Relaxed structures from a DFT study of the reaction Ti* + 2 Ga(CH3)3(g) → [2 Ga in Ti's place, with 2 CH3 adsorbed]* + Ti(CH3)4(g) at a top Ti atom (originally bonded to 5 O) on bare rutile TiO2(110)

They can include metastable forms and reference structures, such as a clean host or a free molecule. Learned potentials proposed many of the starting structures, and made any amorphous part.

A slab (C2Ga2H18O78Ti35), relaxed in r2SCAN+rVV10 with the first 54 atoms held:
135
Lattice="10.9719 0 0 3.3121 10.4601 0 0 0 30" pbc="T T F"
H 0.693 0.504 6
H 3.074 2.247 6
H 5.455 3.991 6
H 7.835 5.734 6
H 10.216 7.477 6
H 12.597 9.221 6
H 6.201 1.511 6.433
O 2.484 1.582 6.391
O 4.865 3.325 6.391
H 8.581 3.255 6.433
H 10.962 4.998 6.433
O 7.245 5.068 6.391
H 2.371 6.741 6.433
O 9.626 6.812 6.391
H 4.751 8.485 6.433
O 12.007 8.555 6.391
H 7.132 10.228 6.433
O 3.415 10.299 6.391
O 6.676 0.872 7.001
O 9.057 2.615 7.001
O 11.438 4.358 7.001
O 2.846 6.102 7.001
O 5.227 7.845 7.001
O 7.608 9.588 7.001
Ti 0 0 8.27
Ti 5.486 0 8.27
O 9.032 0.152 8.27
O 4.321 1.591 8.27
Ti 2.381 1.743 8.27
Ti 7.867 1.743 8.27
O 11.413 1.895 8.27
O 6.701 3.335 8.27
Ti 4.761 3.487 8.27
Ti 10.247 3.487 8.27
O 2.821 3.639 8.27
O 9.082 5.078 8.27
Ti 1.656 5.23 8.27
Ti 7.142 5.23 8.27
O 5.202 5.382 8.27
O 11.463 6.821 8.27
Ti 4.037 6.973 8.27
Ti 9.523 6.973 8.27
O 7.583 7.125 8.27
O 2.871 8.565 8.27
Ti 6.417 8.717 8.27
Ti 11.903 8.717 8.27
O 9.963 8.869 8.27
O 5.252 10.308 8.27
O 6.676 0.872 9.538
O 9.057 2.615 9.538
O 11.438 4.358 9.538
O 2.846 6.102 9.538
O 5.227 7.845 9.538
O 7.608 9.588 9.538
O 2.397 1.737 10.296
O 4.778 3.469 10.299
O 7.165 5.218 10.299
O 9.543 6.964 10.305
O 11.918 8.71 10.299
O 3.333 10.458 10.298
Ti 5.904 4.394 11.441
Ti 13.082 9.668 11.44
Ti 1.191 0.96 11.515
Ti 3.522 2.625 11.515
O 2.433 4.201 11.537
O 4.809 5.928 11.535
Ti 8.31 6.141 11.468
O 7.188 7.67 11.547
Ti 10.684 7.909 11.47
O 3.294 8 11.545
O 5.669 9.732 11.547
O 8.636 0.704 11.555
O 4.742 1.02 11.568
O 11.012 2.455 11.557
O 7.121 2.771 11.569
O 9.51 4.522 11.582
Ti 2.811 6.127 11.584
O 11.886 6.262 11.559
Ti 5.208 7.896 11.584
O 9.561 9.413 11.568
Ti 6.654 0.916 11.697
Ti 9.035 2.659 11.698
Ti 11.427 4.389 11.726
Ti 7.589 9.615 11.727
O 0.012 0.004 12.828
O 2.392 1.74 12.805
O 4.778 3.471 12.831
O 7.165 5.219 12.831
O 9.538 6.969 12.842
O 11.91 8.717 12.831
O 6.682 0.87 13.545
O 9.071 2.609 13.545
O 2.849 6.087 13.505
O 5.252 7.846 13.505
O 11.489 4.362 13.564
O 7.579 9.575 13.564
Ti 4.777 3.475 14.628
Ti 7.175 5.225 14.623
Ti 9.538 6.967 14.643
Ti 11.901 8.707 14.624
Ti 3.328 10.456 14.626
Ga 2.396 1.735 14.692
Ti 4.052 6.965 14.679
O 5.236 5.348 14.87
O 2.866 8.584 14.871
O 9.995 8.824 14.95
Ti 5.469 0.036 15.035
O 9.082 0.098 14.991
O 4.313 1.621 14.975
Ti 7.882 1.736 15.033
O 11.448 1.851 14.971
O 6.681 3.375 14.994
Ti 10.295 3.437 15.035
O 2.885 3.619 14.989
O 9.079 5.109 14.952
O 11.459 6.86 14.973
O 7.616 7.073 14.972
O 5.218 10.313 14.99
Ti 1.702 5.185 15.07
Ti 6.402 8.745 15.072
O 6.689 0.859 16.095
O 9.074 2.612 16.095
O 11.47 4.367 16.115
O 2.946 6.16 16.09
O 5.156 7.77 16.092
O 7.606 9.563 16.115
H 5.712 5.023 17.57
Ga 4.053 6.96 17.567
H 13.606 9.078 17.566
C 5.087 5.497 18.327
C 2.995 8.398 18.339
H 4.417 4.739 18.738
H 13.101 7.992 18.867
H 5.733 5.848 19.132
H 3.584 8.975 19.053

A slab (C2Ga2H18O78Ti35), relaxed in r2SCAN+rVV10 with the first 54 atoms held:
135
Lattice="10.9719 0 0 3.3121 10.4601 0 0 0 30" pbc="T T F"
H 0.693 0.504 6
H 3.074 2.247 6
H 5.455 3.991 6
H 7.835 5.734 6
H 10.216 7.477 6
H 12.597 9.221 6
H 6.201 1.511 6.433
O 2.484 1.582 6.391
O 4.865 3.325 6.391
H 8.581 3.255 6.433
H 10.962 4.998 6.433
O 7.245 5.068 6.391
H 2.371 6.741 6.433
O 9.626 6.812 6.391
H 4.751 8.485 6.433
O 12.007 8.555 6.391
H 7.132 10.228 6.433
O 3.415 10.299 6.391
O 6.676 0.872 7.001
O 9.057 2.615 7.001
O 11.438 4.358 7.001
O 2.846 6.102 7.001
O 5.227 7.845 7.001
O 7.608 9.588 7.001
Ti 0 0 8.27
Ti 5.486 0 8.27
O 9.032 0.152 8.27
O 4.321 1.591 8.27
Ti 2.381 1.743 8.27
Ti 7.867 1.743 8.27
O 11.413 1.895 8.27
O 6.701 3.335 8.27
Ti 4.761 3.487 8.27
Ti 10.247 3.487 8.27
O 2.821 3.639 8.27
O 9.082 5.078 8.27
Ti 1.656 5.23 8.27
Ti 7.142 5.23 8.27
O 5.202 5.382 8.27
O 11.463 6.821 8.27
Ti 4.037 6.973 8.27
Ti 9.523 6.973 8.27
O 7.583 7.125 8.27
O 2.871 8.565 8.27
Ti 6.417 8.717 8.27
Ti 11.903 8.717 8.27
O 9.963 8.869 8.27
O 5.252 10.308 8.27
O 6.676 0.872 9.538
O 9.057 2.615 9.538
O 11.438 4.358 9.538
O 2.846 6.102 9.538
O 5.227 7.845 9.538
O 7.608 9.588 9.538
O 2.415 1.727 10.29
O 4.789 3.456 10.289
O 7.177 5.205 10.3
O 9.544 6.95 10.309
O 11.93 8.697 10.295
O 3.343 10.444 10.285
Ti 5.939 4.296 11.414
Ti 13.175 9.6 11.415
O 8.646 0.696 11.543
O 11.022 2.457 11.547
O 2.433 4.2 11.53
O 4.808 5.924 11.505
Ti 2.873 6.051 11.547
Ti 8.362 6.058 11.473
O 7.194 7.659 11.537
Ti 10.746 7.841 11.463
Ti 1.28 0.931 11.577
O 4.761 1.005 11.596
Ti 3.542 2.517 11.584
O 7.13 2.759 11.592
O 9.511 4.516 11.602
O 11.896 6.259 11.566
Ti 5.267 7.842 11.552
O 3.299 7.995 11.575
O 9.566 9.393 11.556
O 5.676 9.711 11.562
Ti 6.706 0.845 11.69
Ti 9.083 2.579 11.691
Ti 11.465 4.347 11.72
Ti 7.628 9.561 11.724
O 0.01 0.01 12.818
O 2.4 1.733 12.79
O 4.771 3.512 12.831
O 7.135 5.237 12.847
O 11.893 8.727 12.833
O 9.545 6.956 12.854
O 6.713 0.806 13.546
O 9.126 2.564 13.548
O 2.882 6.048 13.508
O 5.281 7.793 13.507
O 11.521 4.348 13.572
O 7.599 9.517 13.574
Ti 0.06 0.076 14.613
Ti 4.771 3.376 14.62
Ti 7.219 5.176 14.623
Ti 9.579 6.922 14.646
Ti 3.916 7.147 14.585
Ti 11.854 8.748 14.613
O 6.725 3.311 14.902
O 9.1 5.066 14.947
O 2.845 8.601 14.855
Ti 5.495 0.009 15.028
O 9.102 0.084 15.01
O 4.36 1.589 14.965
Ti 7.9 1.717 15.026
O 11.466 1.841 15.007
Ti 10.309 3.411 15.03
Ti 1.734 5.129 15.049
O 11.489 6.857 14.973
O 7.646 7.027 15.014
O 9.985 8.793 14.971
O 5.186 10.208 15.026
O 2.953 3.642 15.07
Ti 6.442 8.709 15.054
O 5.31 5.248 15.196
Ga 2.43 1.677 15.537
O 6.71 0.829 16.097
O 9.081 2.607 16.099
O 11.498 4.341 16.113
O 3.003 6.146 16.086
O 5.184 7.68 16.088
O 7.604 9.559 16.116
Ga 4.714 6.034 16.876
C 2.459 1.702 17.488
H 3.485 1.83 17.836
H 1.84 2.528 17.839
H 2.073 0.761 17.879
H 5.759 4.388 18.455
C 5.189 5.308 18.588
H 5.796 6.022 19.142
H 4.288 5.085 19.156

A slab (C2Ga2H18O78Ti35), relaxed in r2SCAN+rVV10 with the first 54 atoms held:
135
Lattice="10.9719 0 0 3.3121 10.4601 0 0 0 30" pbc="T T F"
H 0.693 0.504 6
H 3.074 2.247 6
H 5.455 3.991 6
H 7.835 5.734 6
H 10.216 7.477 6
H 12.597 9.221 6
H 6.201 1.511 6.433
O 2.484 1.582 6.391
O 4.865 3.325 6.391
H 8.581 3.255 6.433
H 10.962 4.998 6.433
O 7.245 5.068 6.391
H 2.371 6.741 6.433
O 9.626 6.812 6.391
H 4.751 8.485 6.433
O 12.007 8.555 6.391
H 7.132 10.228 6.433
O 3.415 10.299 6.391
O 6.676 0.872 7.001
O 9.057 2.615 7.001
O 11.438 4.358 7.001
O 2.846 6.102 7.001
O 5.227 7.845 7.001
O 7.608 9.588 7.001
Ti 0 0 8.27
Ti 5.486 0 8.27
O 9.032 0.152 8.27
O 4.321 1.591 8.27
Ti 2.381 1.743 8.27
Ti 7.867 1.743 8.27
O 11.413 1.895 8.27
O 6.701 3.335 8.27
Ti 4.761 3.487 8.27
Ti 10.247 3.487 8.27
O 2.821 3.639 8.27
O 9.082 5.078 8.27
Ti 1.656 5.23 8.27
Ti 7.142 5.23 8.27
O 5.202 5.382 8.27
O 11.463 6.821 8.27
Ti 4.037 6.973 8.27
Ti 9.523 6.973 8.27
O 7.583 7.125 8.27
O 2.871 8.565 8.27
Ti 6.417 8.717 8.27
Ti 11.903 8.717 8.27
O 9.963 8.869 8.27
O 5.252 10.308 8.27
O 6.676 0.872 9.538
O 9.057 2.615 9.538
O 11.438 4.358 9.538
O 2.846 6.102 9.538
O 5.227 7.845 9.538
O 7.608 9.588 9.538
O 2.402 1.727 10.305
O 4.781 3.464 10.305
O 7.159 5.213 10.296
O 9.547 6.964 10.299
O 11.927 8.707 10.3
O 3.344 10.454 10.304
Ti 5.908 4.382 11.442
Ti 13.1 9.653 11.437
O 8.645 0.699 11.542
Ti 1.205 0.951 11.523
O 11.011 2.444 11.53
Ti 3.513 2.642 11.527
O 2.432 4.196 11.513
O 4.809 5.924 11.549
Ti 8.295 6.159 11.452
O 7.189 7.668 11.548
Ti 10.694 7.904 11.464
O 9.57 9.409 11.548
O 4.749 1.022 11.572
O 7.119 2.77 11.576
Ti 11.415 4.398 11.6
O 9.513 4.518 11.565
O 11.876 6.255 11.559
O 3.291 7.998 11.56
O 5.673 9.736 11.571
Ti 6.664 0.904 11.684
Ti 9.046 2.644 11.681
Ti 2.838 6.127 11.672
Ti 5.202 7.88 11.684
Ti 7.586 9.631 11.685
O 2.382 1.769 12.827
O 7.167 5.228 12.816
O 9.535 6.974 12.834
O 11.92 8.713 12.838
O 3.33 10.446 12.846
O 4.75 3.485 12.855
O 6.709 0.841 13.53
O 9.089 2.591 13.526
O 11.512 4.315 13.504
O 2.848 6.081 13.524
O 5.217 7.827 13.539
O 7.61 9.568 13.539
Ti 7.176 5.229 14.6
Ti 9.513 6.97 14.627
Ti 11.912 8.714 14.625
Ti 3.351 10.426 14.64
Ga 2.393 1.731 14.712
Ti 4.845 3.433 14.655
O 4.323 1.608 14.929
O 6.717 3.353 14.891
O 9.078 5.107 14.915
Ti 12.539 5.219 14.865
O 5.257 5.334 14.886
O 11.465 6.846 14.95
O 7.628 7.075 14.948
Ti 5.477 0.012 15.012
O 9.091 0.09 14.977
Ti 7.894 1.695 15.007
O 11.439 1.822 14.992
Ti 10.27 3.404 14.997
Ti 4.082 6.954 15.007
O 2.855 8.56 14.978
Ti 6.417 8.752 15.015
O 10.018 8.811 14.968
O 5.236 10.315 14.99
O 2.887 3.577 15.212
O 11.425 4.387 16.021
O 6.685 0.875 16.081
O 9.058 2.605 16.079
O 2.908 5.963 16.129
O 5.247 7.79 16.082
O 7.628 9.567 16.086
H 5.623 3.121 17.057
Ga 3.214 4.326 17.146
H 5.729 4.847 17.461
C 5.112 3.953 17.55
H 1.325 2.994 18.193
C 1.854 3.907 18.467
H 12.088 4.704 18.534
H 5.079 3.662 18.604
H 2.33 3.761 19.438

A slab (C2Ga2H18O78Ti35), relaxed in r2SCAN+rVV10 with the first 54 atoms held:
135
Lattice="10.9719 0 0 3.3121 10.4601 0 0 0 30" pbc="T T F"
H 0.693 0.504 6
H 3.074 2.247 6
H 5.455 3.991 6
H 7.835 5.734 6
H 10.216 7.477 6
H 12.597 9.221 6
H 6.201 1.511 6.433
O 2.484 1.582 6.391
O 4.865 3.325 6.391
H 8.581 3.255 6.433
H 10.962 4.998 6.433
O 7.245 5.068 6.391
H 2.371 6.741 6.433
O 9.626 6.812 6.391
H 4.751 8.485 6.433
O 12.007 8.555 6.391
H 7.132 10.228 6.433
O 3.415 10.299 6.391
O 6.676 0.872 7.001
O 9.057 2.615 7.001
O 11.438 4.358 7.001
O 2.846 6.102 7.001
O 5.227 7.845 7.001
O 7.608 9.588 7.001
Ti 0 0 8.27
Ti 5.486 0 8.27
O 9.032 0.152 8.27
O 4.321 1.591 8.27
Ti 2.381 1.743 8.27
Ti 7.867 1.743 8.27
O 11.413 1.895 8.27
O 6.701 3.335 8.27
Ti 4.761 3.487 8.27
Ti 10.247 3.487 8.27
O 2.821 3.639 8.27
O 9.082 5.078 8.27
Ti 1.656 5.23 8.27
Ti 7.142 5.23 8.27
O 5.202 5.382 8.27
O 11.463 6.821 8.27
Ti 4.037 6.973 8.27
Ti 9.523 6.973 8.27
O 7.583 7.125 8.27
O 2.871 8.565 8.27
Ti 6.417 8.717 8.27
Ti 11.903 8.717 8.27
O 9.963 8.869 8.27
O 5.252 10.308 8.27
O 6.676 0.872 9.538
O 9.057 2.615 9.538
O 11.438 4.358 9.538
O 2.846 6.102 9.538
O 5.227 7.845 9.538
O 7.608 9.588 9.538
O 2.405 1.728 10.299
O 4.774 3.464 10.297
O 7.166 5.218 10.297
O 9.546 6.962 10.305
O 11.93 8.706 10.306
O 3.338 10.44 10.308
Ti 5.902 4.394 11.428
O 8.642 0.696 11.534
Ti 1.202 0.944 11.516
O 11.015 2.446 11.507
Ti 3.512 2.636 11.516
O 2.431 4.194 11.543
O 4.804 5.923 11.542
Ti 8.304 6.15 11.465
O 7.194 7.668 11.547
Ti 10.695 7.9 11.464
O 9.577 9.412 11.549
Ti 13.097 9.651 11.451
O 4.748 1.022 11.57
Ti 9.043 2.646 11.607
O 7.135 2.772 11.562
O 9.499 4.513 11.561
O 11.88 6.255 11.566
O 3.293 8.003 11.58
O 5.671 9.732 11.573
Ti 6.661 0.905 11.681
Ti 11.424 4.388 11.67
Ti 2.823 6.135 11.682
Ti 5.209 7.875 11.687
Ti 7.588 9.623 11.685
O 2.367 1.746 12.812
O 4.791 3.476 12.817
O 7.151 5.231 12.834
O 9.537 6.969 12.84
O 11.921 8.703 12.85
O 10.973 0.033 12.864
O 6.712 0.86 13.525
O 9.135 2.574 13.505
O 11.448 4.324 13.526
O 2.847 6.087 13.539
O 5.242 7.804 13.536
O 7.633 9.566 13.534
Ti 4.793 3.443 14.609
Ti 7.133 5.237 14.621
Ti 9.536 6.983 14.634
Ti 11.919 8.673 14.638
Ga 2.42 1.71 14.693
Ti 3.33 10.424 14.659
O 4.341 1.611 14.921
O 6.703 3.361 14.923
Ti 10.159 3.489 14.877
O 2.887 3.607 14.9
O 9.083 5.1 14.95
O 5.239 10.301 14.923
Ti 5.467 0.003 15.01
O 9.077 0.08 14.986
Ti 7.862 1.691 14.997
Ti 1.73 5.169 14.998
O 5.248 5.32 14.963
O 11.447 6.819 14.969
Ti 4.071 6.953 15.016
O 7.638 7.064 14.97
O 2.878 8.592 14.974
Ti 6.407 8.738 15.014
O 10.022 8.812 14.961
O 11.478 1.811 15.245
O 9.049 2.637 16.022
O 6.691 0.855 16.08
O 11.493 4.224 16.13
O 2.862 6.061 16.08
O 5.245 7.819 16.085
O 7.62 9.58 16.086
H 3.226 1.443 17.144
Ga 0.84 2.616 17.192
H 3.339 3.184 17.471
C 2.733 2.291 17.625
H 9.885 1.297 18.201
C 10.42 2.204 18.483
H 9.688 3.007 18.54
H 2.724 2.058 18.693
H 10.876 2.053 19.463

A slab (C2Ga2H18O78Ti35), relaxed in r2SCAN+rVV10 with the first 54 atoms held:
135
Lattice="10.9719 0 0 3.3121 10.4601 0 0 0 30" pbc="T T F"
H 0.693 0.504 6
H 3.074 2.247 6
H 5.455 3.991 6
H 7.835 5.734 6
H 10.216 7.477 6
H 12.597 9.221 6
H 6.201 1.511 6.433
O 2.484 1.582 6.391
O 4.865 3.325 6.391
H 8.581 3.255 6.433
H 10.962 4.998 6.433
O 7.245 5.068 6.391
H 2.371 6.741 6.433
O 9.626 6.812 6.391
H 4.751 8.485 6.433
O 12.007 8.555 6.391
H 7.132 10.228 6.433
O 3.415 10.299 6.391
O 6.676 0.872 7.001
O 9.057 2.615 7.001
O 11.438 4.358 7.001
O 2.846 6.102 7.001
O 5.227 7.845 7.001
O 7.608 9.588 7.001
Ti 0 0 8.27
Ti 5.486 0 8.27
O 9.032 0.152 8.27
O 4.321 1.591 8.27
Ti 2.381 1.743 8.27
Ti 7.867 1.743 8.27
O 11.413 1.895 8.27
O 6.701 3.335 8.27
Ti 4.761 3.487 8.27
Ti 10.247 3.487 8.27
O 2.821 3.639 8.27
O 9.082 5.078 8.27
Ti 1.656 5.23 8.27
Ti 7.142 5.23 8.27
O 5.202 5.382 8.27
O 11.463 6.821 8.27
Ti 4.037 6.973 8.27
Ti 9.523 6.973 8.27
O 7.583 7.125 8.27
O 2.871 8.565 8.27
Ti 6.417 8.717 8.27
Ti 11.903 8.717 8.27
O 9.963 8.869 8.27
O 5.252 10.308 8.27
O 6.676 0.872 9.538
O 9.057 2.615 9.538
O 11.438 4.358 9.538
O 2.846 6.102 9.538
O 5.227 7.845 9.538
O 7.608 9.588 9.538
O 2.405 1.728 10.299
O 4.774 3.465 10.297
O 7.166 5.218 10.296
O 9.545 6.963 10.304
O 11.93 8.707 10.306
O 3.337 10.44 10.308
Ti 5.902 4.394 11.428
O 8.642 0.696 11.535
Ti 1.203 0.942 11.515
O 11.014 2.446 11.508
Ti 3.512 2.637 11.517
O 2.431 4.194 11.544
O 4.804 5.923 11.542
Ti 8.304 6.149 11.465
O 7.193 7.668 11.547
Ti 10.695 7.901 11.464
O 9.577 9.412 11.549
Ti 13.098 9.649 11.452
O 4.747 1.022 11.57
Ti 9.046 2.642 11.607
O 7.135 2.773 11.562
O 9.498 4.513 11.562
O 11.879 6.255 11.566
O 3.293 8.003 11.58
O 5.671 9.733 11.573
Ti 6.661 0.907 11.681
Ti 11.423 4.388 11.67
Ti 2.823 6.135 11.681
Ti 5.21 7.874 11.687
Ti 7.589 9.622 11.686
O 2.366 1.747 12.812
O 4.79 3.477 12.817
O 7.151 5.231 12.834
O 9.537 6.97 12.84
O 11.921 8.704 12.85
O 10.973 0.034 12.864
O 6.712 0.86 13.525
O 9.135 2.575 13.506
O 11.448 4.324 13.525
O 2.847 6.088 13.539
O 5.241 7.804 13.536
O 7.632 9.567 13.533
Ti 4.792 3.443 14.609
Ti 7.133 5.238 14.621
Ti 9.536 6.983 14.634
Ti 11.918 8.674 14.638
Ga 2.419 1.71 14.694
Ti 3.329 10.425 14.659
O 4.34 1.612 14.921
O 6.702 3.362 14.923
Ti 10.159 3.49 14.877
O 2.887 3.607 14.9
O 5.238 10.302 14.923
Ti 5.466 0.004 15.01
O 9.076 0.081 14.985
Ti 7.862 1.691 14.998
O 9.082 5.101 14.95
Ti 1.729 5.17 14.997
O 5.247 5.32 14.963
O 11.446 6.819 14.969
Ti 4.07 6.953 15.015
O 7.638 7.065 14.97
O 2.877 8.592 14.974
Ti 6.406 8.738 15.014
O 10.021 8.813 14.961
O 11.477 1.812 15.246
O 9.048 2.637 16.022
O 6.691 0.856 16.08
O 11.492 4.225 16.129
O 2.862 6.062 16.08
O 5.245 7.82 16.085
O 7.619 9.581 16.086
H 3.223 1.441 17.144
Ga 0.839 2.619 17.193
H 3.339 3.182 17.471
C 2.731 2.291 17.624
H 9.899 1.293 18.22
C 10.42 2.213 18.487
H 9.676 3.007 18.528
H 2.722 2.057 18.692
H 10.875 2.085 19.47
